Relaxed point defects in CdAlSbTe (Pmn21)

Each is one defect in a periodic cell, named by the atoms that it adds and removes. Nearby atoms may have rearranged, and its site needn't be the most stable one. Unless it was free, the lattice is the bulk crystal's, which may come from another functional.

Al in place of one Cd atom (Al25Cd23Sb24Te24, charge +1), relaxed in r2SCAN+rVV10:
96
Lattice="0 8.9657 -12.7094 0 -8.9657 -12.7094 -13.2928 8.9657 0" pbc="T T T"
Sb -2.227 1.018 -23.959
Te -6.608 5.658 -23.617
Al -11.076 7.931 -22.27
Cd -6.636 3.166 -22.205
Cd -2.191 3.161 -22.224
Sb -0.001 -0.981 -20.789
Sb -8.861 7.976 -20.787
Te -8.855 3.34 -20.451
Te -4.401 3.338 -20.456
Te 0 3.342 -20.438
Cd 0.001 -3.13 -19.053
Al -4.412 1.053 -19.084
Al 0 1.054 -19.082
Al -8.88 10.018 -19.086
Cd -8.852 5.832 -19.045
Cd -4.425 5.821 -19.032
Sb -6.647 1.018 -17.623
Sb -2.199 1.002 -17.57
Sb -11.093 9.967 -17.571
Te -2.214 -3.302 -17.284
Te -11.077 5.661 -17.285
Te -6.646 5.661 -17.277
Te -2.212 5.666 -17.263
Al -2.218 -1.063 -15.886
Al -6.651 -1.027 -15.927
Cd -11.057 3.194 -15.864
Cd -6.647 3.165 -15.88
Cd -2.223 3.173 -15.857
Al -11.076 7.901 -15.887
Al -6.644 7.939 -15.927
Al -2.218 7.94 -15.903
Cd -11.07 12.137 -15.856
Sb -8.856 -0.992 -14.426
Sb -4.441 -0.974 -14.428
Sb -8.854 7.989 -14.429
Sb -4.438 7.975 -14.427
Sb -0.001 -1.102 -14.324
Te -8.857 3.328 -14.098
Te -4.442 3.343 -14.101
Te 0 3.313 -14.095
Te -8.851 12.307 -14.1
Te -0.001 -5.511 -14.03
Al -0.001 -7.885 -12.697
Cd -4.444 -3.14 -12.723
Al -8.853 1.054 -12.738
Al -4.442 1.075 -12.738
Al -0.001 1.056 -12.702
Cd -8.851 5.825 -12.723
Cd -4.463 5.829 -12.681
Cd -0.001 5.838 -12.689
Al -8.852 10.038 -12.738
Al -4.441 10.02 -12.738
Cd -8.833 14.793 -12.68
Al 0 -3.205 -12.64
Sb -11.067 1.021 -11.249
Sb -6.647 1.023 -11.242
Sb -2.225 1.053 -11.248
Sb -11.069 10.016 -11.249
Sb -6.647 9.989 -11.241
Te -2.114 -3.287 -11.019
Te -11.18 5.677 -11.017
Te -6.687 5.657 -10.909
Te -2.228 5.665 -10.936
Te -11.067 14.633 -10.935
Al -6.636 -1.027 -9.554
Al -2.189 -0.991 -9.57
Al -6.655 7.939 -9.555
Al -2.219 7.929 -9.559
Al -11.104 7.973 -9.57
Cd -11.1 3.161 -9.512
Cd -6.659 3.165 -9.496
Cd -2.22 3.196 -9.497
Cd -11.072 12.16 -9.499
Sb -4.407 -1.009 -8.08
Sb 0 -0.984 -8.057
Sb -8.885 7.961 -8.083
Sb -4.433 7.976 -8.073
Te -8.89 3.34 -7.743
Te -4.438 3.337 -7.742
Te 0.001 3.341 -7.742
Al -4.419 1.059 -6.389
Al -0.001 1.076 -6.37
Al -8.875 10.027 -6.388
Cd 0.001 -3.135 -6.313
Cd -8.868 5.826 -6.322
Cd -4.44 5.828 -6.335
Sb -6.646 1.018 -4.913
Sb -2.211 1.031 -4.877
Sb -11.083 9.993 -4.877
Te -11.081 5.665 -4.552
Te -6.647 5.661 -4.567
Cd -6.647 3.165 -3.17
Cd -2.236 3.196 -3.155
Al -11.075 7.938 -3.193
Sb -0.001 -0.95 -1.71
Te -4.436 3.329 -1.388

Te in place of one Sb atom (Al24Cd24Sb23Te25, charge +1), relaxed in r2SCAN+rVV10:
96
Lattice="0 8.9657 -12.7094 0 -8.9657 -12.7094 -13.2928 8.9657 0" pbc="T T T"
Sb -2.218 0.996 -23.978
Te -6.642 5.637 -23.641
Al -11.074 7.921 -22.277
Cd -6.64 3.149 -22.227
Cd -2.235 3.126 -22.224
Sb 0 -1.013 -20.795
Sb -8.855 7.952 -20.794
Te -8.85 3.329 -20.457
Te -4.433 3.31 -20.455
Te 0 3.305 -20.483
Al -4.428 1.033 -19.101
Al 0.001 1.03 -19.091
Al -8.861 9.999 -19.101
Cd 0 -3.153 -19.039
Cd -8.863 5.816 -19.042
Cd -4.457 5.79 -19.044
Sb -6.639 1.001 -17.609
Sb -2.215 0.993 -17.613
Sb -11.075 9.959 -17.614
Sb -6.65 9.966 -17.607
Te -2.216 -3.334 -17.282
Te -11.078 5.633 -17.28
Te -6.655 5.637 -17.269
Te -2.236 5.646 -17.287
Al -2.217 -1.057 -15.923
Al -6.641 -1.049 -15.919
Cd -11.078 3.141 -15.876
Cd -6.645 3.146 -15.86
Cd -2.215 3.134 -15.866
Al -11.075 7.91 -15.924
Al -6.651 7.916 -15.919
Al -2.213 7.913 -15.91
Cd -11.077 12.099 -15.867
Sb -8.859 -1.009 -14.442
Sb -4.425 -1.015 -14.432
Sb 0.001 -1.016 -14.444
Sb -8.867 7.95 -14.434
Sb -4.433 7.957 -14.442
Te 0.001 -5.654 -14.113
Te -8.872 3.317 -14.103
Te -4.423 3.313 -14.095
Te 0 3.318 -14.102
Te -8.867 12.278 -14.096
Al -8.861 1.038 -12.751
Al 0 1.034 -12.763
Al -4.433 10.005 -12.75
Al 0 -7.925 -12.748
Cd -4.423 -3.158 -12.687
Cd 0.001 -3.161 -12.712
Al -4.438 1.033 -12.744
Cd -8.869 5.808 -12.688
Cd -4.434 5.812 -12.697
Cd 0 5.812 -12.694
Al -8.855 9.998 -12.744
Cd -8.859 14.777 -12.697
Sb -11.075 0.995 -11.269
Sb -6.65 1.001 -11.258
Sb -2.205 1.027 -11.259
Sb -11.088 9.994 -11.259
Sb -6.644 9.967 -11.257
Te -2.191 -3.333 -10.906
Te -11.101 5.634 -10.906
Te -6.65 5.635 -10.931
Te -2.217 5.649 -10.933
Te -11.076 14.614 -10.932
Al -6.648 -1.054 -9.578
Al -2.289 -1.043 -9.62
Al -11.002 7.924 -9.62
Al -6.644 7.912 -9.579
Al -2.219 7.921 -9.568
Cd -11.058 3.125 -9.515
Cd -6.651 3.147 -9.518
Cd -2.238 3.173 -9.512
Cd -11.054 12.139 -9.51
Sb -4.434 -1.019 -8.062
Te 0.001 -1.02 -8.074
Sb -8.857 7.948 -8.061
Sb -4.437 7.951 -8.084
Te 0 3.305 -7.761
Te -8.858 3.31 -7.747
Te -4.442 3.328 -7.748
Al -4.452 1.054 -6.4
Al -8.841 10.021 -6.398
Cd -0.002 -3.275 -6.265
Al -0.002 1.097 -6.332
Cd -8.837 5.79 -6.335
Cd -4.431 5.815 -6.332
Sb -2.237 0.979 -4.914
Sb -11.06 9.945 -4.914
Te -11.06 5.645 -4.579
Te -6.638 5.638 -4.559
Cd -6.644 3.146 -3.15
Cd -2.214 3.14 -3.167
Al -11.08 7.912 -3.202
Sb 0.001 -1.009 -1.726
Te -4.419 3.318 -1.393

Sb in place of one Te atom (Al24Cd24Sb25Te23, charge -1), relaxed in r2SCAN+rVV10:
96
Lattice="0 8.9657 -12.7094 0 -8.9657 -12.7094 -13.2928 8.9657 0" pbc="T T T"
Sb -2.229 1.017 -23.96
Te -6.655 5.637 -23.628
Al -11.089 7.933 -22.275
Cd -6.651 3.143 -22.213
Cd -2.116 3.137 -22.157
Sb -0.001 -1.001 -20.773
Sb -8.868 7.963 -20.783
Te -8.877 3.31 -20.453
Te -4.444 3.309 -20.468
Sb -0.002 3.328 -20.45
Cd 0 -3.152 -19.052
Al -4.422 1.05 -19.09
Al 0.001 1.096 -19.117
Al -8.869 10.017 -19.09
Cd -8.868 5.81 -19.048
Cd -4.417 5.785 -19.045
Sb -6.646 0.996 -17.611
Sb -2.208 0.983 -17.602
Sb -11.083 9.947 -17.603
Sb -6.644 9.961 -17.611
Te -2.214 -3.329 -17.273
Te -11.08 5.635 -17.273
Te -6.648 5.636 -17.285
Te -2.206 5.652 -17.274
Al -6.649 -1.054 -15.924
Al -2.222 -1.051 -15.91
Cd -11.079 3.141 -15.865
Cd -6.645 3.145 -15.867
Cd -2.218 3.149 -15.886
Al -11.072 7.913 -15.91
Al -6.646 7.911 -15.924
Al -2.218 7.907 -15.913
Cd -11.076 12.114 -15.887
Sb -8.858 -1.01 -14.433
Sb -4.441 -1.012 -14.43
Sb -0.001 -1.021 -14.423
Sb -8.854 7.953 -14.429
Sb -4.438 7.956 -14.433
Te -0.001 -5.655 -14.096
Te -8.858 3.312 -14.098
Te -4.429 3.315 -14.098
Te 0 3.314 -14.106
Te -8.864 12.278 -14.099
Al -0.002 -7.931 -12.722
Cd -4.433 -3.154 -12.685
Cd -0.001 -3.162 -12.667
Al -8.864 1.032 -12.738
Al -4.431 1.038 -12.739
Al -0.001 1.039 -12.743
Cd -8.862 5.811 -12.684
Cd -4.429 5.81 -12.688
Cd -0.001 5.806 -12.691
Al -8.865 10.002 -12.738
Al -4.432 9.998 -12.737
Cd -8.866 14.774 -12.689
Sb -11.066 1.02 -11.253
Sb -6.644 0.996 -11.251
Sb -2.215 0.998 -11.251
Sb -6.652 9.963 -11.25
Sb -11.08 9.961 -11.249
Te -2.234 -3.335 -10.926
Te -11.062 5.63 -10.925
Te -6.64 5.637 -10.919
Te -2.216 5.646 -10.92
Te -11.079 14.612 -10.92
Al -6.648 -1.052 -9.556
Al -2.207 -1.061 -9.567
Al -11.089 7.903 -9.565
Al -6.647 7.914 -9.555
Al -2.206 7.931 -9.564
Cd -6.644 3.143 -9.504
Cd -2.211 3.15 -9.514
Cd -11.086 12.115 -9.515
Cd -11.181 3.137 -9.448
Sb -4.427 -1.021 -8.073
Sb -0.002 -1.021 -8.064
Sb -8.867 7.947 -8.073
Sb -4.428 7.961 -8.072
Te -8.852 3.309 -7.761
Te -4.42 3.31 -7.742
Te -0.002 3.316 -7.74
Cd -0.002 -3.253 -6.399
Al -4.426 1.031 -6.385
Al 0.001 1.031 -6.396
Al -8.866 9.998 -6.385
Cd -8.88 5.785 -6.338
Cd -4.428 5.808 -6.336
Sb -2.211 0.993 -4.897
Sb -11.081 9.957 -4.896
Te -6.648 5.637 -4.575
Te -11.089 5.651 -4.566
Cd -6.647 3.145 -3.158
Cd -2.215 3.142 -3.155
Al -11.077 7.906 -3.204
Sb -0.001 -1.005 -1.716
Te -4.435 3.313 -1.388

Cd in place of one Al atom (Al23Cd25Sb24Te24, charge -1), relaxed in r2SCAN+rVV10:
96
Lattice="0 8.9657 -12.7094 0 -8.9657 -12.7094 -13.2928 8.9657 0" pbc="T T T"
Sb -2.311 1.021 -23.924
Te -6.643 5.657 -23.653
Al -11.042 7.95 -22.272
Cd -6.653 3.158 -22.246
Cd -2.253 3.153 -22.212
Sb -0.001 -0.983 -20.818
Sb -8.834 7.958 -20.78
Te -8.862 3.331 -20.467
Te 0.001 3.327 -20.48
Te -4.472 3.33 -20.446
Cd -0.001 -3.122 -19.067
Al -4.442 1.048 -19.101
Al 0 1.055 -19.117
Cd -4.463 5.824 -19.064
Al -8.85 10.014 -19.1
Cd -8.833 5.818 -19.045
Sb -6.652 1.01 -17.608
Sb -2.217 1.02 -17.626
Sb -11.076 9.981 -17.626
Sb -6.639 9.976 -17.609
Te -2.228 -3.295 -17.315
Te -2.242 5.633 -17.33
Te -11.065 5.668 -17.317
Te -6.643 5.652 -17.257
Al -2.207 7.898 -15.952
Al -6.655 -1.034 -15.91
Al -2.216 -1.032 -15.939
Cd -11.103 3.18 -15.881
Cd -6.653 3.153 -15.86
Cd -2.214 3.167 -15.881
Al -11.079 7.93 -15.939
Al -6.641 7.933 -15.91
Cd -11.078 12.13 -15.883
Sb -0.001 -0.967 -14.451
Sb -8.876 -0.986 -14.439
Sb -4.425 -0.999 -14.441
Sb -8.87 7.964 -14.44
Sb -4.418 7.982 -14.441
Te -13.291 3.461 -14.181
Te -8.869 3.316 -14.109
Te -4.423 3.333 -14.106
Te 0 3.333 -14.114
Te -8.87 12.296 -14.106
Al -4.402 1.053 -12.754
Al -0.002 1.066 -12.761
Al -8.893 10.016 -12.754
Cd -0.002 -7.931 -12.741
Cd -4.419 -3.158 -12.707
Cd -0.001 -3.118 -12.719
Al -8.834 1.051 -12.721
Cd -8.876 5.805 -12.705
Cd -4.42 5.838 -12.701
Cd -0.002 5.843 -12.725
Al -4.46 10.018 -12.722
Cd -8.873 14.799 -12.699
Sb -6.603 1.01 -11.272
Sb -2.202 1.018 -11.256
Sb -11.093 9.984 -11.258
Sb -6.691 9.975 -11.273
Sb -10.984 1.017 -11.215
Te -2.211 -3.314 -10.929
Te -11.085 5.653 -10.929
Te -6.649 5.657 -10.943
Te -2.21 5.671 -10.931
Te -11.085 14.636 -10.932
Al -6.637 -1.033 -9.579
Al -2.213 -1.041 -9.575
Al -11.081 7.926 -9.575
Al -6.655 7.932 -9.579
Al -2.251 7.952 -9.563
Cd -11.039 3.151 -9.506
Cd -6.641 3.159 -9.535
Cd -2.212 3.181 -9.528
Cd -11.081 12.146 -9.528
Sb -4.428 -0.99 -8.088
Sb 0 -0.996 -8.082
Sb -8.865 7.977 -8.089
Sb -4.459 7.957 -8.069
Te -4.431 3.331 -7.758
Te 0 3.333 -7.75
Te -8.822 3.331 -7.736
Al -4.425 1.056 -6.393
Al -0.001 1.053 -6.388
Cd -8.832 5.825 -6.357
Al -8.867 10.022 -6.392
Cd -0.001 -3.154 -6.349
Cd -4.46 5.818 -6.334
Sb -2.218 1.016 -4.901
Sb -11.076 9.978 -4.902
Te -11.051 5.63 -4.623
Te -6.653 5.651 -4.549
Cd -6.639 3.153 -3.15
Cd -2.188 3.183 -3.169
Al -11.086 7.894 -3.243
Sb -0.001 -1.065 -1.818
Te -4.423 3.318 -1.4

One Cd vacancy (Al24Cd23Sb24Te24, charge -2), relaxed in r2SCAN+rVV10:
95
Lattice="0 8.9657 -12.7094 0 -8.9657 -12.7094 -13.2928 8.9657 0" pbc="T T T"
Sb -2.195 1.049 -23.968
Te -6.604 5.657 -23.653
Cd -2.223 3.315 -22.327
Al -11.081 7.951 -22.294
Cd -6.636 3.165 -22.231
Sb -13.29 7.965 -20.789
Sb -8.863 7.967 -20.797
Te -8.864 3.323 -20.471
Te -4.409 3.316 -20.472
Te 0.001 3.326 -20.5
Al -4.409 1.047 -19.097
Cd -4.432 5.805 -19.052
Al -13.289 10.041 -19.113
Al -8.875 10.019 -19.099
Cd -0.001 -3.152 -19.036
Cd -8.884 5.817 -19.045
Sb -6.639 1.006 -17.618
Sb -2.198 0.985 -17.601
Sb -11.085 9.954 -17.603
Sb -6.645 9.974 -17.618
Te -2.208 -3.32 -17.264
Te -2.21 5.647 -17.28
Te -11.075 5.653 -17.271
Te -6.648 5.651 -17.282
Al -6.619 -1.038 -15.909
Al -2.087 -1.041 -15.852
Cd -2.197 3.144 -15.87
Cd -6.659 3.153 -15.862
Al -11.197 7.929 -15.854
Al -6.668 7.929 -15.91
Al -2.204 7.927 -15.92
Cd -11.085 12.116 -15.873
Cd -11.204 3.173 -15.779
Sb -8.854 -0.994 -14.433
Sb -4.393 -1.021 -14.446
Sb -8.893 7.947 -14.445
Sb -4.433 7.972 -14.436
Sb -13.288 7.624 -14.248
Te -8.87 3.337 -14.105
Te -4.425 3.314 -14.104
Te -13.287 12.234 -14.084
Te -8.855 12.28 -14.107
Te -13.283 3.518 -13.931
Al -13.285 1.146 -12.809
Al -13.29 9.858 -12.831
Al -4.41 1.021 -12.746
Al -8.867 1.064 -12.739
Cd -4.452 5.816 -12.695
Al -8.876 9.988 -12.745
Al -4.415 10.031 -12.742
Cd -13.291 14.757 -12.713
Cd -8.837 14.779 -12.696
Cd -4.288 -3.141 -12.633
Cd -8.996 5.832 -12.628
Sb -11.086 1.046 -11.256
Sb -6.637 1.01 -11.259
Sb -2.19 0.969 -11.267
Sb -11.097 9.939 -11.267
Sb -6.646 9.974 -11.262
Te -1.967 -3.275 -11.09
Te -11.319 5.695 -11.092
Te -6.68 5.658 -10.94
Te -2.219 5.655 -10.931
Te -11.069 14.621 -10.932
Al -2.206 -1.136 -9.615
Al -6.633 -1.042 -9.562
Cd -11.07 3.317 -9.62
Al -11.079 7.833 -9.616
Al -6.65 7.925 -9.561
Al -2.207 7.952 -9.587
Cd -2.205 3.128 -9.547
Cd -6.651 3.167 -9.517
Cd -11.083 12.097 -9.546
Sb -4.408 -1.007 -8.081
Sb -13.288 7.96 -8.093
Sb -8.877 7.966 -8.085
Sb -4.422 7.961 -8.085
Te -8.882 3.324 -7.765
Te -4.421 3.319 -7.759
Te -13.291 12.284 -7.753
Al -4.413 1.044 -6.385
Cd -13.288 5.804 -6.36
Al -13.285 9.996 -6.391
Al -8.872 10.013 -6.385
Cd -8.853 5.813 -6.347
Cd -4.396 5.813 -6.328
Sb -2.201 1.034 -4.879
Sb -11.08 10.01 -4.873
Te -11.073 5.653 -4.572
Te -6.639 5.652 -4.574
Cd -6.615 3.154 -3.151
Al -11.079 7.933 -3.21
Cd -2.054 3.153 -3.073
Sb -13.288 7.977 -1.707
Te -4.399 3.333 -1.403
